Relaxed point defects in CdAl2O4 (Fd-3m)

Each is one defect in a periodic cell, named by the atoms that it adds and removes. Nearby atoms may have rearranged, and its site needn't be the most stable one. Unless it was free, the lattice is the bulk crystal's, which may come from another functional.

One Al vacancy (Al23Cd12O48, charge -3), loosely relaxed in r2SCAN:
83
Lattice="-8.3763 -4.1882 4.1882 -4.1882 4.1882 8.3763 -4.1882 8.3763 -4.1882" pbc="T T T"
Al -4.095 6.363 -2.028
Al -6.3 8.39 -2.05
O -3.841 4.572 -1.916
O -6.085 6.487 -1.915
O -10.157 4.101 -0.243
Al -8.275 4.187 -0.101
O -4.413 6.522 -0.066
O -6.218 8.214 -0.117
Al -2.088 2.094 -0.003
Al -6.28 6.281 -0.002
O -6.342 4.349 0.114
O -8.148 6.04 0.064
O -4.023 1.928 0.151
Cd -11.625 5.004 0.936
Cd -7.38 1.05 1.038
Cd -7.399 9.413 1.241
O -8.132 4.273 1.781
O -4.03 0.173 1.919
O -2.279 1.934 1.929
O -6.476 6.075 1.91
O -8.718 7.991 1.913
Al -6.261 4.173 2.047
Al -8.467 6.2 2.025
Al -10.429 0.129 2.132
O -10.497 2.088 2.064
Al -4.187 2.094 2.092
O -10.44 6.287 2.121
Al -10.507 8.247 2.055
O -8.486 -0.185 2.323
O -6.094 2.252 2.256
O -4.343 4.015 2.266
O -12.805 4.101 2.403
Cd -5.227 -1.051 3.191
Cd -9.312 3.371 3.249
Cd -5.429 7.339 3.211
O -8.742 5.979 3.819
O -10.647 7.992 3.843
O -8.554 -1.969 4.008
O -4.351 2.258 4.033
O -6.115 4.023 4.019
O -10.238 -0.185 4.076
Al -10.536 6.201 4.094
Al -8.375 0 4.187
Al -6.285 2.094 4.189
Al -4.194 4.187 4.194
O -6.511 0.184 4.299
Al -12.661 4.187 4.285
O -8.195 1.968 4.366
O -10.779 4.274 4.429
O -12.497 6.04 4.414
O -8.007 10.771 4.555
Cd -11.522 1.05 5.181
Cd -7.353 5.36 5.209
Cd -11.321 9.412 5.162
O -8.262 0.184 6.05
O -6.454 1.887 6.106
O -4.019 4.353 6.115
O -10.651 6.074 6.084
O -12.448 4.349 6.218
Al -8.372 2.093 6.277
Al -10.515 4.172 6.3
Al -12.563 6.281 6.281
O -12.679 8.214 6.343
Al -14.612 8.39 6.261
O -8.543 4.022 6.446
O -10.305 2.252 6.467
O -14.475 6.487 6.476
O -6.105 6.489 6.456
Cd -9.351 7.338 7.132
Cd -9.369 -1.052 7.335
Cd -5.208 3.015 7.353
O -12.628 6.523 8.147
O -8.528 2.258 8.21
O -10.295 4.014 8.218
Al -10.469 2.093 8.375
Al -8.367 4.187 8.368
O -10.642 0.172 8.531
O -12.41 1.929 8.539
O -6.446 4.353 8.543
Al -14.589 6.363 8.466
O -14.476 4.572 8.72
O -10.631 1.934 10.283
Al -12.564 2.094 10.474

One Al vacancy (Al23Cd12O48, charge -2, atomic moments summing to 0.9 μB), relaxed in r2SCAN:
83
Lattice="-8.3763 -4.1882 4.1882 -4.1882 4.1882 8.3763 -4.1882 8.3763 -4.1882" pbc="T T T"
Al -4.1 6.374 -2.019
O -3.845 4.569 -1.95
O -6.088 6.485 -1.916
O -10.164 4.099 -0.242
Al -8.279 4.187 -0.097
O -4.408 6.515 -0.077
O -6.212 8.214 -0.114
Al -2.091 2.095 -0.005
Al -6.281 6.282 -0.002
O -4.023 1.932 0.146
O -6.349 4.349 0.111
O -8.153 6.048 0.074
Cd -11.627 5.015 0.935
Cd -7.358 1.053 1.041
Cd -7.399 9.412 1.231
O -8.134 4.275 1.788
O -4.028 0.174 1.914
O -2.281 1.931 1.924
O -6.473 6.079 1.913
O -8.715 7.994 1.946
Al -8.46 6.189 2.017
Al -10.521 8.251 2.039
Al -2.118 0.015 2.13
Al -10.415 0.123 2.145
O -10.501 2.085 2.06
Al -4.186 2.094 2.093
Al -6.255 4.172 2.055
O -10.435 6.289 2.125
O -8.49 -0.177 2.315
O -6.092 2.257 2.261
O -4.345 4.013 2.27
O -12.804 4.1 2.397
Cd -5.229 -1.054 3.17
Cd -5.419 7.339 3.21
Cd -9.311 3.36 3.25
O -8.74 5.995 3.822
O -10.613 7.994 3.846
O -8.556 -1.961 4.006
O -4.35 2.255 4.038
O -6.118 4.022 4.021
O -10.247 -0.177 4.071
Al -10.545 6.189 4.1
Al -8.374 -0.001 4.187
Al -6.282 2.091 4.19
Al -4.197 4.188 4.197
O -6.502 0.176 4.302
Al -12.659 4.188 4.283
O -8.194 1.959 4.368
O -10.773 4.275 4.428
O -12.487 6.048 4.408
O -8.009 10.755 4.553
Cd -11.521 1.054 5.203
Cd -7.347 5.35 5.215
Cd -11.329 9.412 5.162
O -8.258 0.176 6.059
O -6.451 1.88 6.11
O -4.02 4.353 6.118
O -10.648 6.078 6.088
O -12.45 4.349 6.212
Al -8.37 2.091 6.28
Al -10.506 4.172 6.306
Al -12.563 6.281 6.281
O -12.675 8.214 6.349
O -8.541 4.022 6.443
O -10.3 2.256 6.47
O -14.477 6.484 6.473
O -6.11 6.496 6.451
Cd -9.351 7.339 7.142
Cd -9.391 -1.055 7.333
Cd -5.213 3.025 7.348
O -8.522 2.255 8.211
O -10.29 4.013 8.216
O -12.638 6.515 8.153
Al -10.468 2.093 8.375
Al -8.364 4.187 8.364
O -10.647 0.174 8.534
O -12.414 1.932 8.539
O -6.443 4.353 8.541
Al -14.581 6.373 8.461
O -14.509 4.568 8.716
O -10.637 1.93 10.28
Al -10.431 0.015 10.444
Al -12.566 2.096 10.471

One interstitial O atom (Al24Cd12O49, charge -2), loosely relaxed in r2SCAN:
85
Lattice="-8.3763 -4.1882 4.1882 -4.1882 4.1882 8.3763 -4.1882 8.3763 -4.1882" pbc="T T T"
Al -4.172 6.297 -2.154
O -6.096 6.433 -1.993
O -10.258 4.043 -0.151
O -4.336 6.437 -0.213
O -6.083 8.182 -0.209
Al -2.142 1.998 -0.128
Al -6.26 6.284 -0.064
Al -8.321 4.185 -0.023
O -6.383 4.382 0.068
O -4.003 1.915 0.158
O -8.185 6.081 0.172
Cd -11.509 5.403 1.029
Cd -7.316 9.437 1.022
Cd -7.403 1.179 1.264
O -2.095 1.858 1.732
O -10.634 1.931 1.877
O -7.967 4.204 1.915
O -6.393 6.086 1.895
Al -2.055 -0.019 2.03
O -3.967 0.196 1.998
Al -6.098 4.206 1.96
Al -3.973 2.149 2.073
Al -8.283 6.148 2.121
O -8.589 -0.26 2.242
O -5.857 2.314 2.223
O -12.695 3.998 2.206
O -4.287 4.197 2.158
O -8.42 8.039 2.301
O -10.01 5.777 2.46
Cd -9.452 3.23 3.096
Cd -5.2 7.296 3.137
Cd -5.334 -0.868 3.369
O -3.496 2.579 3.749
O -10.324 8.114 3.821
O -8.733 -2.147 3.884
O -10.441 -0.256 3.854
O -8.022 1.739 3.9
Al -6.328 2.209 4.019
O -5.902 3.953 4.072
Al -3.97 4.248 4.144
Al -8.555 -0.072 4.232
Al -12.564 4.17 4.16
Al -10.419 6.184 4.162
O -8.469 6.445 4.168
Al -8.319 8.315 4.156
O -12.364 6.095 4.282
O -6.417 8.565 4.317
O -8.208 10.29 4.259
O -10.67 4.232 4.497
O -5.28 0.99 4.631
O -7.015 -0.706 4.989
Cd -11.457 9.372 5.112
Cd -11.305 1.162 5.186
Cd -7.331 5.016 5.217
O -9.058 0.523 5.917
O -8.232 8.578 6.028
Al -6.026 0.219 6.136
O -3.943 4.311 6.081
O -12.476 4.438 6.125
O -10.666 6.141 6.09
Al -6.301 8.333 6.201
O -6.826 1.878 6.34
Al -12.578 6.315 6.255
O -6.193 6.405 6.308
Al -14.604 8.45 6.325
Al -10.569 4.257 6.39
O -14.46 6.494 6.439
O -12.674 8.23 6.445
O -8.66 4.019 6.508
Al -8.615 2.132 6.551
O -10.526 2.451 6.683
Cd -5.273 3.117 7.194
Cd -9.498 -1.041 7.342
Cd -9.354 7.306 7.272
O -12.7 6.461 8.196
Al -14.645 6.314 8.339
O -8.644 2.355 8.393
O -10.335 4.18 8.36
Al -8.429 4.222 8.489
O -6.539 4.25 8.466
O -12.391 1.943 8.613
Al -10.513 2.245 8.567
O -10.446 0.39 8.657
O -10.68 2.031 10.461
Al -12.612 2.052 10.474

One interstitial O atom (Al24Cd12O49, charge -1, atomic moments summing to 0.9 μB), loosely relaxed in r2SCAN:
85
Lattice="-8.3763 -4.1882 4.1882 -4.1882 4.1882 8.3763 -4.1882 8.3763 -4.1882" pbc="T T T"
Al -4.165 6.315 -2.128
O -6.086 6.448 -1.959
O -10.265 4.059 -0.151
O -4.328 6.47 -0.201
O -6.08 8.204 -0.201
Al -2.154 2.019 -0.089
Al -8.336 4.211 0.002
Al -6.249 6.29 -0.023
O -4.029 1.893 0.14
O -6.412 4.367 0.142
O -8.162 6.112 0.195
Cd -11.497 5.38 1.03
Cd -7.293 9.431 1.046
Cd -7.35 1.098 1.154
O -2.2 1.876 1.802
O -3.987 0.161 1.916
O -10.627 1.946 1.908
O -6.382 6.089 1.928
Al -2.073 -0.012 2.04
Al -6.178 4.188 2.05
O -8.089 4.309 1.955
Al -10.197 8.361 2.01
Al -4.083 2.107 2.073
Al -8.273 6.22 2.15
O -12.702 4.036 2.22
O -4.328 4.106 2.189
O -8.573 -0.204 2.279
O -5.987 2.278 2.281
O -10.122 6.291 2.358
O -8.355 8.125 2.357
Cd -9.418 3.159 3.142
Cd -5.206 7.351 3.134
Cd -5.254 -1.016 3.185
O -8.718 -2.078 3.943
O -10.433 -0.226 3.899
O -3.831 2.481 3.854
O -10.258 8.193 3.942
O -5.983 3.965 4.056
O -8.477 6.441 4.117
Al -8.57 -0.076 4.231
O -8.109 1.828 4.195
Al -6.325 2.17 4.165
Al -12.549 4.204 4.158
Al -4.058 4.244 4.155
Al -10.413 6.266 4.188
Al -8.311 8.361 4.205
O -12.354 6.131 4.33
O -8.181 10.318 4.319
O -10.631 4.344 4.389
O -6.401 8.583 4.358
O -5.294 0.765 4.483
O -6.898 -0.609 4.72
Cd -11.41 1.094 5.204
Cd -7.314 5.106 5.231
Cd -11.484 9.416 5.159
O -8.843 0.337 6.004
O -3.99 4.338 6.095
O -12.418 4.42 6.102
O -10.633 6.141 6.104
O -8.208 8.581 6.072
O -6.643 1.818 6.196
Al -6.293 8.364 6.235
Al -10.51 4.234 6.316
Al -12.551 6.322 6.274
Al -8.504 2.062 6.351
O -6.158 6.438 6.351
O -10.43 2.391 6.522
O -8.595 3.985 6.451
O -14.454 6.497 6.457
O -12.694 8.242 6.456
Cd -5.254 3.088 7.241
Cd -9.378 7.345 7.306
Cd -9.512 -1.106 7.374
O -12.7 6.482 8.213
O -8.608 2.288 8.255
O -10.318 4.094 8.26
Al -10.49 2.167 8.433
Al -8.402 4.175 8.4
Al -14.636 6.325 8.37
O -6.502 4.28 8.469
O -10.542 0.295 8.596
O -12.396 1.945 8.566
O -10.682 1.975 10.356
Al -10.443 0.05 10.487
Al -12.605 2.071 10.473

One interstitial Al atom (Al25Cd12O48, charge +3), loosely relaxed in r2SCAN:
85
Lattice="-8.3763 -4.1882 4.1882 -4.1882 4.1882 8.3763 -4.1882 8.3763 -4.1882" pbc="T T T"
Al -4.158 6.344 -2.062
Al -2.117 4.198 -2.046
Al -6.253 8.427 -2.03
O -6.147 6.506 -1.884
O -4.336 6.507 -0.156
O -10.246 4.076 -0.135
O -6.064 8.28 -0.111
Al -2.154 2.078 0.042
Al -8.352 4.138 0.023
Al -6.22 6.354 0.042
O -8.217 6.492 0.132
O -6.487 4.465 0.16
O -4.123 1.805 0.259
Cd -11.505 5.284 1.046
Cd -7.316 0.968 1.093
Cd -7.02 9.682 1.127
O -8.584 8.29 1.833
O -2.326 1.923 1.949
O -8.223 4.461 1.873
O -6.444 6.154 1.92
O -10.632 1.948 1.952
Al -4.251 2.09 2.14
Al -6.299 4.222 2.103
Al -8.357 6.343 2.071
Cd -4.641 -1.859 2.243
O -8.611 -0.204 2.269
O -6.168 2.299 2.27
O -4.372 3.969 2.337
O -12.734 4.064 2.279
O -10.265 6.476 2.264
O -4.046 0.18 2.438
Cd -9.378 3.176 3.121
Cd -5.226 7.395 3.128
O -8.444 6.58 3.933
O -10.127 8.235 3.889
O -8.629 -1.972 4.031
O -10.358 -0.201 4.046
O -6.141 3.993 4.037
O -4.464 2.025 4.09
Al -8.423 -0.068 4.156
Al -4.631 -0.081 4.163
Al -6.39 2.124 4.178
Al -12.506 4.245 4.194
Al -4.259 4.208 4.23
Al -10.409 6.296 4.155
O -6.388 0.08 4.262
O -8.24 1.847 4.32
O -10.596 4.398 4.344
Al -8.302 8.435 4.3
O -12.337 6.195 4.378
O -6.442 8.598 4.371
O -8.187 10.341 4.371
Cd -11.254 9.323 5.121
Cd -7.366 5.268 5.194
Cd -11.575 1.02 5.252
O -8.204 0.115 6.068
O -6.521 1.899 6.088
O -4.096 4.306 6.133
O -12.352 4.419 6.115
O -10.552 6.161 6.088
Al -8.424 2.031 6.235
Al -10.469 4.188 6.249
O -8.224 8.59 6.161
Al -6.332 -0.003 6.25
Al -12.451 6.341 6.309
O -8.557 3.96 6.378
O -10.315 2.226 6.454
O -6.201 6.433 6.497
O -12.666 8.347 6.475
O -14.35 6.577 6.569
Cd -9.445 -1.041 7.329
Cd -5.335 3.116 7.372
Cd -9.409 7.356 7.425
O -10.301 3.977 8.185
Al -8.416 4.166 8.195
O -12.643 6.481 8.235
Al -10.596 2.057 8.325
O -8.566 2.219 8.266
O -12.482 1.899 8.544
Al -14.607 6.33 8.451
O -10.712 0.122 8.579
O -6.597 4.291 8.647
O -10.795 1.907 10.298
Al -10.564 0.02 10.519
Al -12.663 2.076 10.496

O in place of one Cd atom (Al24Cd11O49, charge +2), loosely relaxed in r2SCAN:
84
Lattice="-8.3763 -4.1882 4.1882 -4.1882 4.1882 8.3763 -4.1882 8.3763 -4.1882" pbc="T T T"
Al -4.145 6.076 -2.17
O -5.978 6.553 -2.046
O -4.26 6.541 -0.324
O -6.006 8.26 -0.282
O -10.291 3.996 -0.138
Al -6.207 6.31 -0.077
Al -2.098 2.075 0.037
Al -8.361 4.208 -0.011
O -6.402 4.415 0.121
O -8.135 6.139 0.119
O -4.012 1.9 0.207
Cd -7.324 9.39 1.022
Cd -7.338 1.036 1.08
O -11.529 5.247 1.459
O -6.352 6.158 1.849
O -10.648 1.843 1.894
O -2.283 1.913 1.95
O -8.152 4.389 1.883
O -4.081 0.158 1.957
Al -8.194 6.254 2.006
Al -2.254 0.041 2.066
Al -4.205 2.108 2.11
Al -6.224 4.2 2.064
O -8.668 8.089 2.13
O -6.113 2.3 2.247
O -12.336 4.41 2.225
O -10.704 6.082 2.224
O -8.539 -0.221 2.281
O -4.33 4.028 2.25
Cd -9.464 3.185 3.066
Cd -5.32 -1.064 3.205
Cd -5.169 7.297 3.195
O -8.637 6.367 3.867
O -10.368 8.114 3.894
O -10.318 -0.192 4.013
O -4.372 2.268 4.025
O -6.099 4.07 3.986
O -8.55 -1.917 4.067
Al -8.406 8.293 4.112
Al -8.394 0.032 4.201
Al -6.309 2.164 4.166
Al -4.163 4.182 4.194
O -8.24 1.978 4.337
Al -12.504 4.24 4.282
Al -10.529 6.23 4.279
O -6.494 8.471 4.325
O -8.224 10.208 4.318
O -6.491 0.234 4.364
O -10.626 4.348 4.424
O -12.412 6.124 4.429
Cd -11.514 1.086 5.208
Cd -7.361 5.247 5.212
Cd -11.484 9.411 5.228
O -8.218 0.227 6.105
O -6.465 2.02 6.108
O -3.999 4.336 6.114
O -12.396 4.364 6.146
O -10.655 6.116 6.146
O -8.23 8.422 6.05
Al -6.343 0.189 6.232
Al -8.405 2.149 6.276
Al -10.468 4.179 6.335
Al -12.582 6.293 6.323
Al -6.267 8.292 6.268
O -10.31 2.272 6.472
O -8.562 4.053 6.476
O -14.512 6.432 6.473
O -6.094 6.39 6.476
O -12.73 8.221 6.473
Cd -9.396 -1.05 7.312
Cd -5.208 3.198 7.383
Cd -9.415 7.269 7.386
O -8.532 2.269 8.217
O -10.311 4.007 8.233
O -12.744 6.455 8.229
Al -10.453 2.068 8.397
Al -8.404 4.182 8.392
Al -14.673 6.251 8.37
O -10.618 0.148 8.559
O -12.362 1.894 8.577
O -6.473 4.36 8.585
O -10.629 1.898 10.311
Al -10.483 0.003 10.48
Al -12.529 2.041 10.495

O in place of one Cd atom (Al24Cd11O49, charge -2), loosely relaxed in r2SCAN:
84
Lattice="-8.3763 -4.1882 4.1882 -4.1882 4.1882 8.3763 -4.1882 8.3763 -4.1882" pbc="T T T"
Al -4.205 6.324 -2.13
Al -6.22 8.361 -2.108
O -6.124 6.396 -1.964
O -10.313 4.026 -0.156
O -4.378 6.392 -0.18
O -6.13 8.155 -0.173
Al -6.265 6.24 -0.056
Al -2.013 2.067 0.01
Al -8.445 4.191 -0.007
O -8.114 6.094 0.073
O -4.001 1.907 0.179
O -6.438 4.327 0.161
Cd -7.288 9.462 0.985
Cd -7.326 1.041 1.057
O -10.135 6.643 1.603
O -4.018 0.155 1.944
O -10.676 1.882 1.92
O -2.268 1.92 1.934
O -8.19 4.379 1.889
O -6.438 6.111 1.893
Al -8.335 6.298 1.984
Al -4.172 2.085 2.087
Al -6.272 4.199 2.055
O -8.574 -0.185 2.222
O -6.106 2.301 2.228
O -8.509 8.267 2.241
O -12.759 3.974 2.263
O -4.343 4.026 2.253
O -10.932 5.795 2.49
Cd -9.533 3.257 3.049
Cd -5.278 -1.08 3.195
Cd -5.26 7.278 3.193
O -8.645 6.402 3.891
O -10.371 8.108 3.881
O -8.533 -1.925 4.008
O -10.321 -0.184 3.983
O -4.376 2.285 3.998
O -6.116 4.057 3.987
Al -8.381 -0.041 4.145
Al -6.327 2.159 4.137
Al -12.591 4.144 4.144
Al -8.402 8.359 4.133
O -6.476 0.303 4.241
Al -4.154 4.184 4.175
Al -10.569 6.186 4.229
O -8.262 2.003 4.316
O -8.246 10.261 4.343
O -6.493 8.523 4.351
O -10.704 4.243 4.489
O -12.505 6.037 4.487
Cd -11.485 1.052 5.225
Cd -7.396 5.256 5.188
Cd -11.508 9.346 5.198
O -8.201 0.212 6.046
O -6.456 1.978 6.075
O -4.008 4.338 6.081
O -10.657 6.087 6.131
O -8.248 8.503 6.055
Al -6.279 0.071 6.168
Al -8.384 2.117 6.242
O -12.416 4.319 6.204
Al -10.51 4.147 6.338
Al -12.614 6.233 6.339
Al -6.309 8.35 6.256
O -6.13 6.42 6.425
Al -14.664 8.366 6.352
O -10.292 2.235 6.491
O -8.561 4.027 6.464
O -14.519 6.434 6.491
O -12.729 8.167 6.452
Cd -9.291 -1.109 7.273
Cd -5.209 3.176 7.346
Cd -9.408 7.3 7.336
O -8.517 2.252 8.196
O -10.285 3.99 8.239
O -12.755 6.434 8.231
Al -10.441 2.043 8.394
Al -8.364 4.174 8.4
Al -14.705 6.348 8.398
O -10.594 0.121 8.531
O -6.467 4.346 8.549
O -12.362 1.895 8.553
O -10.62 1.9 10.285
Al -12.547 2.061 10.531

O in place of one Cd atom (Al24Cd11O49, charge +1, atomic moments summing to 0.9 μB), loosely relaxed in r2SCAN:
84
Lattice="-8.3763 -4.1882 4.1882 -4.1882 4.1882 8.3763 -4.1882 8.3763 -4.1882" pbc="T T T"
Al -4.136 6.127 -2.164
O -5.975 6.567 -2.037
O -4.277 6.524 -0.296
O -6.021 8.253 -0.256
O -10.3 4.008 -0.167
Al -6.216 6.309 -0.063
Al -2.073 2.089 0.018
Al -8.398 4.199 -0.021
O -6.408 4.413 0.126
O -8.145 6.132 0.122
O -4.008 1.903 0.2
Cd -7.338 9.385 1.034
Cd -7.334 1.036 1.064
O -11.532 5.239 1.521
O -10.647 1.862 1.886
O -2.28 1.932 1.944
O -8.161 4.374 1.883
O -6.377 6.151 1.863
O -4.056 0.162 1.957
Al -8.236 6.239 2.014
Al -2.206 0.062 2.071
Al -4.198 2.107 2.104
Al -6.236 4.197 2.061
O -8.679 8.08 2.132
O -6.11 2.292 2.243
O -8.555 -0.201 2.256
O -4.337 4.028 2.251
O -12.392 4.365 2.29
O -10.668 6.121 2.284
Cd -9.462 3.176 3.072
Cd -5.307 -1.066 3.188
Cd -5.185 7.305 3.193
O -8.625 6.38 3.884
O -10.358 8.125 3.913
O -8.552 -1.915 4.039
O -10.327 -0.178 3.996
O -4.372 2.264 4.022
O -6.104 4.056 3.985
Al -8.407 8.31 4.121
Al -8.401 0 4.183
Al -6.308 2.146 4.164
Al -4.165 4.184 4.193
O -8.234 1.966 4.337
Al -12.503 4.232 4.275
Al -10.521 6.226 4.267
O -6.504 8.491 4.315
O -8.227 10.229 4.315
O -6.493 0.217 4.355
O -10.617 4.337 4.43
O -12.405 6.117 4.437
Cd -11.511 1.081 5.216
Cd -7.36 5.244 5.206
Cd -11.47 9.422 5.24
O -8.229 0.217 6.1
O -6.463 1.992 6.105
O -4.009 4.341 6.102
O -12.384 4.351 6.148
O -10.639 6.107 6.144
O -8.236 8.458 6.053
Al -6.357 0.139 6.231
Al -8.397 2.134 6.273
Al -10.46 4.177 6.333
Al -12.575 6.289 6.321
Al -6.273 8.311 6.255
Al -14.669 8.378 6.312
O -10.301 2.267 6.475
O -8.548 4.04 6.475
O -14.5 6.424 6.452
O -6.111 6.411 6.453
O -12.715 8.212 6.454
Cd -9.386 -1.06 7.328
Cd -5.217 3.196 7.367
Cd -9.41 7.285 7.377
O -8.524 2.263 8.216
O -10.295 4.004 8.231
O -12.733 6.447 8.214
Al -10.452 2.067 8.397
Al -8.388 4.182 8.393
Al -14.67 6.293 8.356
O -10.62 0.149 8.556
O -12.366 1.897 8.568
O -6.462 4.37 8.58
O -10.631 1.906 10.3
Al -12.538 2.052 10.509

O in place of one Cd atom (Al24Cd11O49, charge -1, atomic moments summing to 0.9 μB), loosely relaxed in r2SCAN:
84
Lattice="-8.3763 -4.1882 4.1882 -4.1882 4.1882 8.3763 -4.1882 8.3763 -4.1882" pbc="T T T"
Al -4.178 6.3 -2.144
O -6.08 6.457 -1.986
O -10.315 4.023 -0.163
O -4.359 6.42 -0.204
O -6.108 8.179 -0.184
Al -6.254 6.255 -0.061
Al -2.023 2.083 0.008
Al -8.441 4.188 -0.02
O -6.435 4.346 0.148
O -8.12 6.109 0.075
O -3.999 1.911 0.186
Cd -7.317 9.437 1.005
Cd -7.331 1.044 1.056
O -10.236 6.563 1.602
O -4.011 0.166 1.947
O -10.672 1.884 1.9
O -2.265 1.936 1.939
O -8.185 4.375 1.879
O -6.425 6.12 1.884
Al -8.303 6.274 1.97
Al -2.054 0.028 2.077
Al -4.176 2.095 2.092
Al -6.266 4.195 2.053
O -8.577 -0.178 2.224
O -6.107 2.293 2.234
O -8.574 8.198 2.208
O -12.709 4.031 2.283
O -4.346 4.028 2.257
O -10.801 5.602 2.453
Cd -9.498 3.213 3.059
Cd -5.272 -1.063 3.168
Cd -5.242 7.286 3.194
O -8.668 6.379 3.876
O -10.403 8.069 3.872
O -8.537 -1.923 4.021
O -10.333 -0.171 3.98
O -4.377 2.283 4.009
O -6.122 4.053 3.987
Al -8.397 -0.04 4.149
Al -6.32 2.149 4.145
Al -8.413 8.342 4.128
Al -12.579 4.155 4.198
Al -4.167 4.191 4.185
O -6.477 0.27 4.276
O -8.251 1.978 4.327
Al -10.567 6.181 4.279
O -6.51 8.511 4.332
O -8.251 10.254 4.323
O -10.679 4.259 4.477
O -12.465 6.062 4.454
Cd -11.494 1.057 5.229
Cd -7.391 5.257 5.19
Cd -11.486 9.368 5.209
O -8.26 8.502 6.044
O -8.217 0.201 6.061
O -6.464 1.969 6.088
O -4.016 4.348 6.089
Al -6.32 0.083 6.179
O -12.415 4.326 6.175
O -10.656 6.086 6.152
Al -6.309 8.344 6.248
Al -8.391 2.118 6.256
Al -10.495 4.149 6.345
Al -12.61 6.248 6.328
Al -14.673 8.378 6.35
O -6.136 6.424 6.427
O -12.725 8.177 6.442
O -10.296 2.242 6.494
O -8.556 4.029 6.467
O -14.516 6.432 6.469
Cd -9.35 -1.071 7.313
Cd -5.221 3.187 7.342
Cd -9.399 7.302 7.349
O -8.517 2.255 8.206
O -10.285 3.996 8.241
O -12.755 6.433 8.216
Al -10.449 2.057 8.404
Al -8.361 4.181 8.4
Al -14.7 6.341 8.377
O -10.613 0.14 8.55
O -12.368 1.903 8.56
O -6.458 4.361 8.557
O -10.628 1.91 10.294
Al -12.551 2.069 10.535

O in place of one Al atom (Al23Cd12O49, charge +1), loosely relaxed in r2SCAN:
84
Lattice="-8.3763 -4.1882 4.1882 -4.1882 4.1882 8.3763 -4.1882 8.3763 -4.1882" pbc="T T T"
Al -4.152 6.346 -2.022
O -6.086 6.469 -1.912
O -10.269 4.029 -0.195
O -4.395 6.474 -0.12
O -6.16 8.212 -0.145
Al -2.09 2.09 -0.01
Al -8.347 4.172 -0.039
Al -6.291 6.281 0.006
O -4.018 1.92 0.145
O -6.427 4.362 0.143
O -8.211 6.063 0.113
Cd -7.341 1.021 1.031
Cd -11.538 5.178 1.026
Cd -7.357 9.44 1.125
O -4.016 0.168 1.9
O -2.277 1.923 1.91
O -8.207 4.346 1.861
O -6.476 6.103 1.911
O -8.692 8.045 1.92
O -10.622 2.041 1.999
Al -8.391 6.23 2.035
Al -10.404 0.047 2.119
Al -2.105 0.019 2.098
Al -4.194 2.094 2.08
Al -6.273 4.182 2.073
O -6.119 2.269 2.243
O -8.504 -0.182 2.306
O -4.365 4.011 2.26
O -12.762 4.059 2.328
O -10.498 6.503 2.351
Cd -5.231 -1.051 3.11
Cd -9.348 3.198 3.19
Cd -5.346 7.335 3.183
O -8.686 6.176 3.894
O -8.547 -1.94 4.022
O -10.274 -0.172 4.038
O -4.366 2.256 4.012
O -6.133 4.025 4.007
O -10.174 8.33 4.052
Al -8.39 -0.01 4.171
Al -6.287 2.11 4.15
Al -12.636 4.171 4.247
Al -4.2 4.184 4.178
Al -10.533 6.06 4.177
O -8.871 8.395 4.168
O -6.5 0.17 4.265
O -8.198 1.918 4.37
O -10.724 4.252 4.395
O -12.408 6.1 4.386
O -6.163 8.69 4.519
O -8.156 10.465 4.461
Cd -11.524 1.04 5.229
Cd -7.323 5.303 5.235
Cd -11.569 9.517 5.319
Al -6.325 -0.025 6.077
O -8.191 0.168 6.11
O -6.426 1.881 6.081
O -4.023 4.344 6.107
O -10.625 6.08 6.076
O -12.422 4.347 6.161
Al -8.369 2.091 6.266
Al -10.486 4.141 6.312
Al -12.567 6.263 6.294
O -8.097 8.655 6.349
O -8.541 4.014 6.43
O -12.73 8.18 6.406
O -10.293 2.244 6.458
O -14.483 6.448 6.476
O -6.095 6.469 6.454
Cd -9.427 -1.063 7.315
Cd -5.243 3.107 7.313
Cd -9.418 7.317 7.275
O -8.525 2.252 8.174
O -10.283 3.995 8.203
O -12.671 6.498 8.187
Al -10.487 2.074 8.364
Al -8.365 4.193 8.354
Al -14.598 6.294 8.43
O -10.649 0.155 8.534
O -12.41 1.919 8.534
O -6.444 4.35 8.539
O -10.635 1.901 10.282
Al -10.482 -0.013 10.454
Al -12.559 2.087 10.468
